Relaxed structures from a DFT study of these cases:
- trichloro(cyclopentadienyl)hafnium adsorbed on bare TiN(100)
- the reaction HfCpCl3 → Hf(C5H5)Cl2* + Cl* (HfCpCl3 = trichloro(cyclopentadienyl)hafnium) on bare TiN(100)
- the reaction HfCpCl3 → C5H4Cl3Hf* + H* (by C-H scission, with the H going to the surface's N; HfCpCl3 = trichloro(cyclopentadienyl)hafnium) on bare TiN(100)

They can include metastable forms and reference structures, such as a clean host or a free molecule. Learned potentials proposed many of the starting structures, and made any amorphous part.

A slab (C5Cl3H5HfN52Ti52), relaxed in r2SCAN+rVV10 with the first 52 atoms held:
118
Lattice="10.77 0 0 0 10.77 0 0 0 27.5" pbc="T T F"
N 0 0 6
Ti 2.071 0.414 6
N 4.142 0.828 6
Ti 6.214 1.243 6
N 8.285 1.657 6
Ti 10.356 2.071 6
N 1.657 2.485 6
Ti 3.728 2.9 6
N 5.799 3.314 6
Ti 7.87 3.728 6
N 9.942 4.142 6
Ti 1.243 4.557 6
N 3.314 4.971 6
Ti 5.385 5.385 6
N 7.456 5.799 6
Ti 9.527 6.214 6
N 0.828 6.628 6
Ti 2.9 7.042 6
N 4.971 7.456 6
Ti 7.042 7.87 6
N 9.113 8.285 6
Ti 0.414 8.699 6
N 2.485 9.113 6
Ti 4.557 9.527 6
N 6.628 9.942 6
Ti 8.699 10.356 6
Ti 0 0 8.112
N 2.071 0.414 8.112
Ti 4.142 0.828 8.112
N 6.214 1.243 8.112
Ti 8.285 1.657 8.112
N 10.356 2.071 8.112
Ti 1.657 2.485 8.112
N 3.728 2.9 8.112
Ti 5.799 3.314 8.112
N 7.87 3.728 8.112
Ti 9.942 4.142 8.112
N 1.243 4.557 8.112
Ti 3.314 4.971 8.112
N 5.385 5.385 8.112
Ti 7.456 5.799 8.112
N 9.527 6.214 8.112
Ti 0.828 6.628 8.112
N 2.9 7.042 8.112
Ti 4.971 7.456 8.112
N 7.042 7.87 8.112
Ti 9.113 8.285 8.112
N 0.414 8.699 8.112
Ti 2.485 9.113 8.112
N 4.557 9.527 8.112
Ti 6.628 9.942 8.112
N 8.699 10.356 8.112
Ti 2.053 0.382 10.221
N 4.139 0.825 10.235
Ti 6.221 1.243 10.218
N 8.287 1.653 10.235
Ti 10.359 2.044 10.226
N 1.658 2.48 10.237
Ti 3.731 2.892 10.217
N 5.8 3.312 10.232
Ti 7.867 3.734 10.214
N 9.941 4.141 10.236
Ti 1.242 4.569 10.221
N 3.313 4.973 10.233
Ti 5.381 5.381 10.215
N 7.46 5.802 10.237
Ti 9.541 6.245 10.237
Ti 2.869 7.06 10.237
N 4.968 7.455 10.238
Ti 7.064 7.874 10.22
Ti 4.535 9.523 10.219
N 6.63 9.941 10.236
Ti 8.734 10.338 10.219
N 0.823 6.64 10.271
N 9.124 8.289 10.265
N 2.475 9.11 10.265
N 0.005 10.758 10.272
Ti 0.413 8.703 10.467
Ti 4.151 0.848 12.226
Ti 8.27 1.658 12.225
Ti 1.668 2.489 12.222
Ti 5.802 3.308 12.229
Ti 9.918 4.12 12.219
Ti 3.344 4.959 12.221
Ti 7.451 5.783 12.226
Ti 4.983 7.445 12.223
Ti 6.612 9.955 12.222
N 2.081 0.442 12.317
N 10.348 2.097 12.343
Ti 0.842 6.539 12.316
N 7.008 7.86 12.329
N 4.591 9.534 12.326
N 8.68 10.379 12.315
Ti 10.761 0.057 12.384
N 6.214 1.245 12.383
N 3.734 2.899 12.383
N 7.866 3.723 12.381
N 1.25 4.528 12.354
N 5.389 5.378 12.383
N 9.511 6.183 12.382
N 2.926 7.019 12.38
Ti 9.031 8.285 12.363
Ti 2.563 9.14 12.364
N 0.418 8.68 12.599
H 1.082 5.372 14.366
Hf 0.439 8.584 14.724
Cl 8.663 8.552 14.832
Cl 2.801 9.536 14.831
Cl 10.717 0.265 14.937
C 0.93 6.135 15.122
H 9.515 6.011 15.515
H 2.994 6.866 15.511
C 10.481 6.396 15.795
C 1.954 6.847 15.793
C 10.751 7.276 16.865
C 1.367 7.555 16.864
H 10.017 7.691 17.54
H 1.884 8.221 17.538

A slab (C5Cl3H5HfN52Ti52), relaxed in r2SCAN+rVV10 with the first 52 atoms held:
118
Lattice="10.77 0 0 0 10.77 0 0 0 27.5" pbc="T T F"
N 0 0 6
Ti 2.071 0.414 6
N 4.142 0.828 6
Ti 6.214 1.243 6
N 8.285 1.657 6
Ti 10.356 2.071 6
N 1.657 2.485 6
Ti 3.728 2.9 6
N 5.799 3.314 6
Ti 7.87 3.728 6
N 9.942 4.142 6
Ti 1.243 4.557 6
N 3.314 4.971 6
Ti 5.385 5.385 6
N 7.456 5.799 6
Ti 9.527 6.214 6
N 0.828 6.628 6
Ti 2.9 7.042 6
N 4.971 7.456 6
Ti 7.042 7.87 6
N 9.113 8.285 6
Ti 0.414 8.699 6
N 2.485 9.113 6
Ti 4.557 9.527 6
N 6.628 9.942 6
Ti 8.699 10.356 6
Ti 0 0 8.112
N 2.071 0.414 8.112
Ti 4.142 0.828 8.112
N 6.214 1.243 8.112
Ti 8.285 1.657 8.112
N 10.356 2.071 8.112
Ti 1.657 2.485 8.112
N 3.728 2.9 8.112
Ti 5.799 3.314 8.112
N 7.87 3.728 8.112
Ti 9.942 4.142 8.112
N 1.243 4.557 8.112
Ti 3.314 4.971 8.112
N 5.385 5.385 8.112
Ti 7.456 5.799 8.112
N 9.527 6.214 8.112
Ti 0.828 6.628 8.112
N 2.9 7.042 8.112
Ti 4.971 7.456 8.112
N 7.042 7.87 8.112
Ti 9.113 8.285 8.112
N 0.414 8.699 8.112
Ti 2.485 9.113 8.112
N 4.557 9.527 8.112
Ti 6.628 9.942 8.112
N 8.699 10.356 8.112
Ti 2.045 0.411 10.224
N 4.141 0.829 10.236
Ti 6.245 1.229 10.238
Ti 10.337 2.036 10.219
N 1.652 2.483 10.235
Ti 3.734 2.902 10.214
N 5.802 3.31 10.236
Ti 7.873 3.706 10.219
N 9.942 4.14 10.236
Ti 1.244 4.549 10.217
N 3.313 4.97 10.231
Ti 5.382 5.389 10.215
N 7.455 5.802 10.238
Ti 9.523 6.236 10.219
N 0.825 6.63 10.235
Ti 2.892 7.039 10.217
N 4.973 7.457 10.234
Ti 7.06 7.901 10.237
Ti 0.38 8.717 10.221
N 2.48 9.112 10.237
Ti 4.569 9.529 10.221
N 8.289 1.646 10.265
N 9.109 8.296 10.265
N 6.641 9.947 10.271
N 10.759 10.766 10.272
Ti 8.703 10.357 10.468
Ti 4.118 0.853 12.219
Ti 1.657 2.501 12.225
Ti 5.783 3.319 12.226
Ti 9.955 4.159 12.222
Ti 3.308 4.967 12.228
Ti 7.444 5.787 12.223
Ti 0.849 6.619 12.226
Ti 4.959 7.425 12.221
Ti 2.489 9.101 12.222
N 2.097 0.422 12.343
N 10.379 2.091 12.316
N 7.86 3.762 12.328
N 9.534 6.178 12.326
N 0.442 8.688 12.317
Ti 6.538 9.929 12.317
Ti 0.06 0.008 12.384
N 6.183 1.259 12.382
Ti 8.287 1.741 12.364
N 3.723 2.904 12.381
N 1.245 4.557 12.382
N 5.378 5.381 12.383
N 2.899 7.036 12.384
N 7.019 7.845 12.38
Ti 9.14 8.206 12.364
N 4.527 9.52 12.354
N 8.682 10.352 12.598
H 5.368 9.704 14.364
Hf 8.582 10.33 14.723
Cl 8.55 2.105 14.833
Cl 9.534 7.968 14.83
Cl 0.265 0.051 14.937
C 6.133 9.848 15.12
H 6.017 1.259 15.532
H 6.855 7.777 15.493
C 6.399 0.289 15.803
C 6.84 8.814 15.784
C 7.278 0.007 16.871
C 7.55 9.39 16.859
H 8.214 8.864 17.529
H 7.695 0.733 17.553

A slab (C5Cl3H5HfN52Ti52), relaxed in r2SCAN+rVV10 with the first 52 atoms held:
118
Lattice="10.77 0 0 0 10.77 0 0 0 27.5" pbc="T T F"
N 0 0 6
Ti 2.071 0.414 6
N 4.142 0.828 6
Ti 6.214 1.243 6
N 8.285 1.657 6
Ti 10.356 2.071 6
N 1.657 2.485 6
Ti 3.728 2.9 6
N 5.799 3.314 6
Ti 7.87 3.728 6
N 9.942 4.142 6
Ti 1.243 4.557 6
N 3.314 4.971 6
Ti 5.385 5.385 6
N 7.456 5.799 6
Ti 9.527 6.214 6
N 0.828 6.628 6
Ti 2.9 7.042 6
N 4.971 7.456 6
Ti 7.042 7.87 6
N 9.113 8.285 6
Ti 0.414 8.699 6
N 2.485 9.113 6
Ti 4.557 9.527 6
N 6.628 9.942 6
Ti 8.699 10.356 6
Ti 0 0 8.112
N 2.071 0.414 8.112
Ti 4.142 0.828 8.112
N 6.214 1.243 8.112
Ti 8.285 1.657 8.112
N 10.356 2.071 8.112
Ti 1.657 2.485 8.112
N 3.728 2.9 8.112
Ti 5.799 3.314 8.112
N 7.87 3.728 8.112
Ti 9.942 4.142 8.112
N 1.243 4.557 8.112
Ti 3.314 4.971 8.112
N 5.385 5.385 8.112
Ti 7.456 5.799 8.112
N 9.527 6.214 8.112
Ti 0.828 6.628 8.112
N 2.9 7.042 8.112
Ti 4.971 7.456 8.112
N 7.042 7.87 8.112
Ti 9.113 8.285 8.112
N 0.414 8.699 8.112
Ti 2.485 9.113 8.112
N 4.557 9.527 8.112
Ti 6.628 9.942 8.112
N 8.699 10.356 8.112
Ti 2.053 0.384 10.238
N 4.14 0.827 10.234
Ti 6.221 1.246 10.217
N 8.288 1.654 10.235
Ti 10.36 2.049 10.219
N 1.658 2.483 10.238
Ti 3.731 2.895 10.216
N 5.801 3.314 10.231
Ti 7.87 3.736 10.217
N 9.942 4.144 10.236
Ti 1.24 4.579 10.22
N 3.311 4.974 10.236
Ti 5.379 5.382 10.214
N 7.462 5.802 10.235
Ti 9.546 6.248 10.219
Ti 2.868 7.055 10.237
N 4.972 7.455 10.236
Ti 7.069 7.873 10.225
Ti 4.544 9.525 10.221
N 6.634 9.942 10.237
Ti 8.733 10.337 10.22
N 0.824 6.639 10.265
N 9.124 8.289 10.271
N 2.473 9.108 10.271
N 0.004 10.759 10.265
Ti 0.41 8.698 10.468
Ti 4.154 0.859 12.222
Ti 8.265 1.666 12.225
Ti 1.669 2.497 12.223
Ti 5.805 3.317 12.228
Ti 9.929 4.126 12.222
Ti 3.33 4.965 12.226
Ti 7.457 5.783 12.225
Ti 4.995 7.432 12.218
Ti 6.623 9.953 12.221
N 10.349 2.106 12.326
N 1.253 4.522 12.328
N 9.505 6.194 12.316
N 7.016 7.862 12.342
Ti 2.576 9.126 12.317
N 8.671 10.366 12.316
Ti 10.744 0.078 12.364
N 2.093 0.44 12.382
N 6.214 1.248 12.384
N 3.735 2.904 12.384
N 7.868 3.728 12.382
N 5.39 5.381 12.382
Ti 0.826 6.545 12.364
N 2.931 7.025 12.382
Ti 9.054 8.277 12.383
N 4.586 9.534 12.353
N 0.433 8.702 12.6
H 3.744 9.34 14.354
Hf 0.526 8.722 14.723
Cl 10.344 0.315 14.83
Cl 0.557 6.176 14.834
Cl 8.845 8.232 14.936
C 2.979 9.202 15.111
H 2.258 0.505 15.471
H 3.097 7.023 15.538
C 2.715 7.994 15.803
C 2.273 10.239 15.769
C 1.838 8.283 16.87
C 1.566 9.67 16.85
H 0.905 10.2 17.519
H 1.423 7.561 17.557

A slab (C5Cl3H5HfN52Ti52), relaxed in r2SCAN+rVV10 with the first 52 atoms held:
118
Lattice="10.77 0 0 0 10.77 0 0 0 27.5" pbc="T T F"
N 0 0 6
Ti 2.071 0.414 6
N 4.142 0.828 6
Ti 6.214 1.243 6
N 8.285 1.657 6
Ti 10.356 2.071 6
N 1.657 2.485 6
Ti 3.728 2.9 6
N 5.799 3.314 6
Ti 7.87 3.728 6
N 9.942 4.142 6
Ti 1.243 4.557 6
N 3.314 4.971 6
Ti 5.385 5.385 6
N 7.456 5.799 6
Ti 9.527 6.214 6
N 0.828 6.628 6
Ti 2.9 7.042 6
N 4.971 7.456 6
Ti 7.042 7.87 6
N 9.113 8.285 6
Ti 0.414 8.699 6
N 2.485 9.113 6
Ti 4.557 9.527 6
N 6.628 9.942 6
Ti 8.699 10.356 6
Ti 0 0 8.112
N 2.071 0.414 8.112
Ti 4.142 0.828 8.112
N 6.214 1.243 8.112
Ti 8.285 1.657 8.112
N 10.356 2.071 8.112
Ti 1.657 2.485 8.112
N 3.728 2.9 8.112
Ti 5.799 3.314 8.112
N 7.87 3.728 8.112
Ti 9.942 4.142 8.112
N 1.243 4.557 8.112
Ti 3.314 4.971 8.112
N 5.385 5.385 8.112
Ti 7.456 5.799 8.112
N 9.527 6.214 8.112
Ti 0.828 6.628 8.112
N 2.9 7.042 8.112
Ti 4.971 7.456 8.112
N 7.042 7.87 8.112
Ti 9.113 8.285 8.112
N 0.414 8.699 8.112
Ti 2.485 9.113 8.112
N 4.557 9.527 8.112
Ti 6.628 9.942 8.112
N 8.699 10.356 8.112
Ti 6.191 1.239 10.219
N 8.287 1.657 10.236
Ti 10.391 2.053 10.219
Ti 3.71 2.866 10.221
N 5.796 3.31 10.235
Ti 7.878 3.729 10.217
N 9.944 4.137 10.235
Ti 1.246 4.531 10.224
N 3.314 4.965 10.237
Ti 5.388 5.377 10.218
N 7.457 5.798 10.231
Ti 9.525 6.219 10.214
N 0.828 6.627 10.236
Ti 2.898 7.055 10.221
N 4.969 7.458 10.234
Ti 7.038 7.867 10.215
N 9.117 8.287 10.236
Ti 0.428 8.73 10.238
Ti 4.526 9.545 10.237
N 6.625 9.941 10.238
Ti 8.721 10.359 10.22
N 0.011 0.004 10.265
N 4.131 0.824 10.265
N 1.661 2.474 10.272
N 2.48 9.126 10.271
Ti 2.07 0.418 10.468
Ti 8.268 1.67 12.222
Ti 5.808 3.334 12.226
Ti 9.926 4.143 12.225
Ti 3.325 4.975 12.222
Ti 7.46 5.794 12.228
Ti 0.804 6.604 12.219
Ti 5.001 7.445 12.221
Ti 9.108 8.268 12.226
Ti 6.64 9.929 12.223
N 6.248 1.25 12.326
N 10.336 2.094 12.316
N 3.738 2.928 12.317
N 1.235 4.582 12.343
Ti 2.498 9.024 12.318
N 8.665 10.346 12.329
Ti 10.687 0.002 12.364
Ti 4.221 0.855 12.364
Ti 1.649 2.544 12.384
N 7.87 3.73 12.382
N 5.391 5.384 12.384
N 9.523 6.208 12.381
N 2.907 7.012 12.353
N 7.046 7.863 12.383
N 0.398 8.668 12.382
N 4.582 9.505 12.38
N 2.075 0.397 12.599
H 2.72 7.857 14.357
Hf 2.098 0.299 14.722
Cl 10.322 0.267 14.834
Cl 4.459 1.251 14.83
Cl 1.606 2.751 14.937
C 2.579 8.62 15.115
H 0.398 8.506 15.53
H 4.65 9.34 15.486
C 1.369 8.886 15.8
C 3.614 9.324 15.779
C 1.653 9.762 16.87
C 3.04 10.033 16.857
H 3.568 10.694 17.528
H 0.929 10.178 17.554

A slab (C5Cl3H5HfN52Ti52), relaxed in r2SCAN+rVV10 with the first 52 atoms held:
118
Lattice="10.77 0 0 0 10.77 0 0 0 27.5" pbc="T T F"
N 0 0 6
Ti 2.071 0.414 6
N 4.142 0.828 6
Ti 6.214 1.243 6
N 8.285 1.657 6
Ti 10.356 2.071 6
N 1.657 2.485 6
Ti 3.728 2.9 6
N 5.799 3.314 6
Ti 7.87 3.728 6
N 9.942 4.142 6
Ti 1.243 4.557 6
N 3.314 4.971 6
Ti 5.385 5.385 6
N 7.456 5.799 6
Ti 9.527 6.214 6
N 0.828 6.628 6
Ti 2.9 7.042 6
N 4.971 7.456 6
Ti 7.042 7.87 6
N 9.113 8.285 6
Ti 0.414 8.699 6
N 2.485 9.113 6
Ti 4.557 9.527 6
N 6.628 9.942 6
Ti 8.699 10.356 6
Ti 0 0 8.112
N 2.071 0.414 8.112
Ti 4.142 0.828 8.112
N 6.214 1.243 8.112
Ti 8.285 1.657 8.112
N 10.356 2.071 8.112
Ti 1.657 2.485 8.112
N 3.728 2.9 8.112
Ti 5.799 3.314 8.112
N 7.87 3.728 8.112
Ti 9.942 4.142 8.112
N 1.243 4.557 8.112
Ti 3.314 4.971 8.112
N 5.385 5.385 8.112
Ti 7.456 5.799 8.112
N 9.527 6.214 8.112
Ti 0.828 6.628 8.112
N 2.9 7.042 8.112
Ti 4.971 7.456 8.112
N 7.042 7.87 8.112
Ti 9.113 8.285 8.112
N 0.414 8.699 8.112
Ti 2.485 9.113 8.112
N 4.557 9.527 8.112
Ti 6.628 9.942 8.112
N 8.699 10.356 8.112
N 10.767 0.004 10.236
Ti 2.066 0.412 10.214
N 4.147 0.831 10.235
Ti 6.232 1.277 10.219
Ti 10.324 2.085 10.238
N 1.658 2.485 10.236
Ti 3.754 2.903 10.224
Ti 1.23 4.555 10.221
N 3.32 4.972 10.237
Ti 5.419 5.367 10.221
Ti 9.509 6.183 10.237
N 0.826 6.626 10.234
Ti 2.907 7.045 10.217
N 4.974 7.453 10.235
Ti 7.046 7.848 10.219
N 9.114 8.282 10.238
Ti 0.418 8.694 10.215
N 2.487 9.114 10.231
Ti 4.556 9.535 10.217
N 6.628 9.944 10.236
Ti 8.696 10.378 10.22
N 8.28 1.668 10.266
N 5.811 3.318 10.272
N 9.929 4.137 10.271
N 7.46 5.788 10.265
Ti 7.866 3.727 10.467
Ti 4.142 0.813 12.225
Ti 1.68 2.462 12.219
Ti 3.31 4.982 12.222
Ti 0.84 6.658 12.221
Ti 4.951 7.466 12.226
Ti 9.125 8.297 12.223
Ti 2.491 9.116 12.228
Ti 6.614 9.925 12.222
Ti 0.016 10.765 12.226
N 6.191 1.223 12.316
N 3.702 2.892 12.343
Ti 10.031 4.155 12.318
N 5.357 5.395 12.316
N 7.035 7.906 12.326
N 8.709 10.322 12.328
N 2.077 0.41 12.382
Ti 8.283 1.574 12.364
N 10.386 2.055 12.382
Ti 5.74 3.305 12.383
N 1.272 4.564 12.354
Ti 7.429 5.877 12.364
N 9.55 6.239 12.381
N 2.9 7.047 12.384
N 0.421 8.703 12.383
N 4.554 9.527 12.382
N 7.887 3.732 12.598
H 0.431 4.371 14.36
Hf 7.986 3.755 14.723
Cl 8.018 1.209 14.833
Cl 7.033 6.116 14.83
Cl 5.533 3.263 14.936
C 10.435 4.233 15.117
H 10.546 2.053 15.54
H 9.718 6.306 15.48
C 10.167 3.025 15.806
C 9.731 5.27 15.776
C 9.289 3.314 16.873
C 9.02 4.701 16.854
H 8.358 5.232 17.522
H 8.871 2.592 17.558

A slab (C5Cl3H5HfN52Ti52), relaxed in r2SCAN+rVV10 with the first 52 atoms held:
118
Lattice="10.77 0 0 0 10.77 0 0 0 27.5" pbc="T T F"
N 0 0 6
Ti 2.071 0.414 6
N 4.142 0.828 6
Ti 6.214 1.243 6
N 8.285 1.657 6
Ti 10.356 2.071 6
N 1.657 2.485 6
Ti 3.728 2.9 6
N 5.799 3.314 6
Ti 7.87 3.728 6
N 9.942 4.142 6
Ti 1.243 4.557 6
N 3.314 4.971 6
Ti 5.385 5.385 6
N 7.456 5.799 6
Ti 9.527 6.214 6
N 0.828 6.628 6
Ti 2.9 7.042 6
N 4.971 7.456 6
Ti 7.042 7.87 6
N 9.113 8.285 6
Ti 0.414 8.699 6
N 2.485 9.113 6
Ti 4.557 9.527 6
N 6.628 9.942 6
Ti 8.699 10.356 6
Ti 0 0 8.112
N 2.071 0.414 8.112
Ti 4.142 0.828 8.112
N 6.214 1.243 8.112
Ti 8.285 1.657 8.112
N 10.356 2.071 8.112
Ti 1.657 2.485 8.112
N 3.728 2.9 8.112
Ti 5.799 3.314 8.112
N 7.87 3.728 8.112
Ti 9.942 4.142 8.112
N 1.243 4.557 8.112
Ti 3.314 4.971 8.112
N 5.385 5.385 8.112
Ti 7.456 5.799 8.112
N 9.527 6.214 8.112
Ti 0.828 6.628 8.112
N 2.9 7.042 8.112
Ti 4.971 7.456 8.112
N 7.042 7.87 8.112
Ti 9.113 8.285 8.112
N 0.414 8.699 8.112
Ti 2.485 9.113 8.112
N 4.557 9.527 8.112
Ti 6.628 9.942 8.112
N 8.699 10.356 8.112
N -0.001 0.001 10.25
Ti 2.057 0.413 10.23
N 4.142 0.829 10.242
Ti 6.227 1.245 10.228
N 8.287 1.658 10.25
Ti 10.347 2.058 10.241
N 1.654 2.483 10.244
Ti 3.729 2.899 10.225
N 5.8 3.314 10.24
Ti 7.873 3.718 10.231
N 9.942 4.139 10.244
Ti 1.242 4.551 10.225
N 3.313 4.97 10.24
Ti 5.386 5.386 10.227
N 7.457 5.798 10.241
Ti 9.528 6.213 10.225
N 0.828 6.628 10.241
Ti 2.899 7.041 10.227
N 4.971 7.457 10.241
Ti 7.042 7.874 10.226
N 9.113 8.288 10.238
Ti 0.412 8.709 10.229
N 2.484 9.113 10.241
Ti 4.555 9.528 10.226
N 6.63 9.944 10.238
Ti 8.709 10.37 10.244
Ti 4.141 0.829 12.233
Ti 1.656 2.485 12.239
Ti 5.796 3.315 12.235
Ti 9.943 4.144 12.24
Ti 3.313 4.97 12.236
Ti 7.456 5.799 12.235
Ti 0.829 6.627 12.234
Ti 4.971 7.456 12.237
Ti 9.114 8.284 12.227
Ti 2.488 9.111 12.236
Ti 6.628 9.943 12.228
Ti 8.282 1.663 12.297
Ti 0.004 10.766 12.297
N 2.083 0.415 12.37
N 6.201 1.241 12.367
N 10.361 2.08 12.381
N 3.728 2.9 12.39
N 7.866 3.742 12.367
N 1.244 4.557 12.389
N 5.384 5.386 12.39
N 9.527 6.215 12.396
N 2.9 7.041 12.391
N 7.042 7.871 12.393
N 0.418 8.685 12.365
N 4.558 9.527 12.397
N 8.692 10.345 12.392
Cl 8.035 1.902 15.028
H 8.65 8.135 14.952
H 6.468 9.715 15.017
Cl 0.266 10.571 15.037
C 8.273 8.672 15.812
C 7.129 9.495 15.845
Hf 9.083 0.211 16.342
C 8.854 8.666 17.106
C 6.989 10.006 17.161
H 9.747 8.132 17.395
H 6.213 10.677 17.499
C 8.051 9.483 17.946
Cl 9.919 1.414 18.163
H 8.228 9.687 18.99
